Relaxed structures: Pnma GdAlO3(100) on P42/mnm GeO2(100)

1 cell of GdAlO3(100) on 3 of GeO2(100), with [001] along [01-1]; the film is strained by +3.2% and −4.7% in the plane and +0.9% along its normal. The learned potential PET-MAD placed the film on the substrate, for up to three pairs of terminations. DFT then relaxed up to 6 Å on each side of the interface, with the rest of the substrate held and the rest of the film rigid, and the same atoms of each slab alone.

The interface (14 Al, 14 Gd, 24 Ge and 90 O atoms), relaxed in r2SCAN+rVV10:
142
Lattice="2.8753 4.3996 0 -5.7505 4.3996 0 0 0 50.4" pbc="T T F"
O -0.001 1.603 7.254
O -2.876 6.002 7.254
O -0.001 6.002 7.254
Ge -1.438 2.125 8.226
Ge -4.314 6.524 8.226
Ge -1.438 6.524 8.226
O -2.875 3.203 8.997
O 0 3.203 8.997
O -2.875 7.603 8.997
O -4.313 5.323 9.611
O -1.438 5.323 9.611
O 1.438 5.323 9.611
Ge 0 0.002 10.425
Ge -2.875 4.402 10.425
Ge 0 4.402 10.425
O -4.312 3.545 11.269
O -1.437 3.545 11.269
O 1.438 3.545 11.269
O 0 1.345 11.777
O -2.875 5.744 11.777
O 0 5.744 11.777
Ge -1.438 2.2 12.628
Ge 1.438 2.2 12.628
Ge -1.438 6.599 12.628
O -2.875 3.056 13.483
O 0 3.056 13.483
O -2.875 7.455 13.483
O -4.313 5.255 13.972
O -1.438 5.255 13.972
O 1.438 5.255 13.972
Ge 0 0 14.828
Ge -2.875 4.4 14.828
Ge 0 4.4 14.828
O -4.313 3.544 15.683
O -1.438 3.544 15.683
O 1.438 3.544 15.683
O 0 1.344 16.172
O -2.875 5.744 16.172
O 0 5.744 16.172
Ge -1.438 2.2 17.027
Ge 1.438 2.2 17.027
Ge -1.438 6.599 17.027
O -2.875 3.056 17.883
O 0 3.056 17.883
O -2.875 7.455 17.883
O -4.313 5.255 18.372
O -1.438 5.255 18.372
O 1.438 5.255 18.372
Ge 0 0 19.227
Ge -2.875 4.4 19.227
Ge 0 4.4 19.227
O -1.44 3.533 20.062
O 1.444 3.532 20.075
O -4.317 3.552 20.081
O 0.006 1.317 20.574
O -2.86 5.749 20.609
O -0.022 5.746 20.568
Ge -1.465 2.177 21.397
Ge -4.293 6.571 21.427
Ge -1.437 6.669 21.466
O 0.007 3.034 22.175
O -2.871 3.141 22.237
O -2.9 7.494 22.352
O 1.405 5.292 22.778
O -1.396 5.363 22.8
O -4.323 5.315 22.884
Ge -0.023 4.293 23.431
Ge -2.855 4.446 23.68
Ge -0.028 0.049 23.761
O -1.396 3.49 24.293
O -4.259 3.568 24.633
O 1.216 3.681 24.605
O -0.232 1.185 25.171
O -2.587 5.488 25.195
Al -1.588 6.77 26.141
O 0.091 5.963 26.174
Al 1.481 4.646 26.28
Gd -1.629 3.562 26.479
Gd -4.329 5.826 26.575
O -3.07 7.686 26.661
O 0.362 3.612 27.439
O -3.716 3.704 27.616
O -1.942 5.571 27.639
O -0.701 1.163 27.817
Gd -0.009 5.724 28.777
O -4.127 6.098 28.921
Al -0.017 2.475 29.02
Al -2.878 4.724 29.008
Gd -2.86 8.011 29.046
O -1.671 3.264 29.06
O 0.58 3.919 30.095
O -1.844 5.699 30.198
O -3.78 3.871 30.419
O -0.415 1.345 30.475
Gd -1.451 3.632 31.396
O -3.135 7.585 31.527
Al 1.424 4.667 31.625
Al -1.451 6.867 31.625
O 0.233 6.148 31.722
Gd -4.326 5.703 31.853
O 0.354 3.635 32.791
O -2 5.4 32.78
O -0.563 0.999 33.136
O -3.958 3.637 33.12
Gd -0.013 5.701 34.062
O -4.08 6.147 34.193
Al -0.014 2.466 34.288
Al -2.888 4.667 34.289
O -1.696 3.185 34.385
Gd -2.887 8.032 34.518
O 0.537 3.936 35.441
O -1.818 5.697 35.459
O -0.38 1.301 35.786
O -3.777 3.934 35.8
Gd -1.451 3.632 36.724
O -3.135 7.585 36.856
Al 1.424 4.667 36.954
Al -1.451 6.867 36.954
O 0.233 6.148 37.05
Gd -4.326 5.703 37.181
O 0.327 3.592 38.063
O -2.038 5.39 38.058
O -0.584 1.005 38.489
O -3.969 3.608 38.471
Gd -0.002 5.718 39.308
O -4.078 6.141 39.544
Al -0.02 2.482 39.618
Al -2.879 4.661 39.627
O -1.708 3.191 39.728
Gd -2.84 8.07 39.904
O 0.595 3.944 40.65
O -1.767 5.779 40.649
O -0.415 1.335 41.204
O -3.735 3.926 41.201
Gd -1.507 3.611 42.102
Al 1.266 4.61 42.208
Al -1.47 6.675 42.202
O -3.012 7.761 42.268
Gd -4.308 5.937 42.513
O 0.239 6.14 42.52
O 0.363 3.369 43.204
O -2.327 5.389 43.184

The strained slab of Pnma GdAlO3(100) alone (14 Al, 14 Gd and 42 O atoms), relaxed in r2SCAN+rVV10:
70
Lattice="2.8753 4.3996 0 -5.7505 4.3996 0 0 0 32" pbc="T T F"
O -0.412 1.581 7.034
O -3.458 3.95 7.069
Gd -1.457 3.428 7.761
O -3.129 7.637 7.754
Al 1.581 4.753 8.046
O 0.087 5.952 7.966
Al -1.428 7.075 8.059
Gd -4.278 5.742 8.155
O 0.434 3.623 9.091
O -2.048 5.472 9.087
O -0.62 1.049 9.59
O -3.969 3.575 9.598
Gd -0.057 5.693 10.384
O -4.094 6.127 10.576
Al -0.007 2.474 10.663
O -1.679 3.247 10.689
Al -2.899 4.695 10.651
Gd -2.905 8.03 10.942
O 0.554 3.928 11.802
O -1.836 5.741 11.823
O -0.4 1.356 12.196
O -3.744 3.928 12.204
Gd -1.454 3.651 13.107
O -3.138 7.605 13.239
Al 1.421 4.687 13.337
Al -1.455 6.886 13.337
O 0.229 6.168 13.433
Gd -4.329 5.722 13.564
O 0.351 3.654 14.502
O -2.003 5.42 14.491
O -0.567 1.019 14.847
O -3.962 3.657 14.831
Gd -0.017 5.721 15.773
O -4.084 6.167 15.904
Al -0.017 2.486 16
Al -2.892 4.686 16
O -1.7 3.205 16.096
Gd -2.891 8.051 16.229
O 0.534 3.955 17.152
O -1.822 5.716 17.17
O -0.383 1.32 17.498
O -3.78 3.954 17.511
Gd -1.454 3.651 18.436
O -3.138 7.605 18.567
Al 1.421 4.687 18.665
Al -1.455 6.886 18.665
O 0.229 6.168 18.761
Gd -4.329 5.722 18.893
O 0.324 3.612 19.774
O -2.042 5.409 19.769
O -0.587 1.025 20.2
O -3.972 3.628 20.182
Gd -0.005 5.737 21.02
Al -0.023 2.502 21.329
Al -2.883 4.681 21.339
O -4.081 6.161 21.255
O -1.711 3.21 21.44
Gd -2.844 8.089 21.615
O 0.591 3.963 22.361
O -1.77 5.799 22.36
O -0.419 1.354 22.915
O -3.738 3.945 22.912
Gd -1.511 3.63 23.814
Al 1.263 4.63 23.92
Al -1.474 6.695 23.913
O -3.015 7.781 23.979
Gd -4.312 5.957 24.224
O 0.235 6.16 24.232
O 0.359 3.388 24.915
O -2.331 5.408 24.896
